Relaxed surfaces of HfTiN2 (P4/mmm)

Miller indices refer to the conventional cell with roughly a = 3.1 Å, c = 4.4 Å. A slab's termination, or an adsorbate's site, needn't be the most stable one. Unless it was free, the lattice is the bulk crystal's, which may come from another functional.

A (100) slab (10 Hf, 20 N and 10 Ti atoms), relaxed in r2SCAN:
40
Lattice="4.3949 0 0 0 6.2323 0 0 0 30.5807" pbc="T T F"
N 2.197 0 7.589
Hf 0 0 7.684
N 0 1.507 9.028
N 0 4.725 9.028
Ti 2.197 1.418 9.197
Ti 2.197 4.814 9.197
Hf 0 3.116 10.482
N 2.197 3.116 10.584
Hf 0 0 10.711
N 2.197 0 10.664
Ti 2.197 1.552 12.143
Ti 2.197 4.68 12.143
N 0 1.593 12.17
N 0 4.639 12.17
N 2.197 0 13.734
Hf 0 3.116 13.726
N 2.197 3.116 13.707
Hf 0 0 13.756
N 0 1.558 15.29
Ti 2.197 1.558 15.29
N 0 4.674 15.29
Ti 2.197 4.674 15.29
Hf 0 3.116 16.824
N 2.197 3.116 16.846
Hf 0 0 16.855
N 2.197 0 16.874
N 0 1.523 18.411
Ti 2.197 1.564 18.437
N 0 4.709 18.411
Ti 2.197 4.668 18.437
Hf 0 3.116 19.87
N 2.197 3.116 19.917
N 2.197 0 19.997
Hf 0 0 20.098
Ti 2.197 1.698 21.384
Ti 2.197 4.534 21.384
N 0 1.609 21.553
N 0 4.624 21.553
Hf 0 3.116 22.897
N 2.197 3.116 22.992
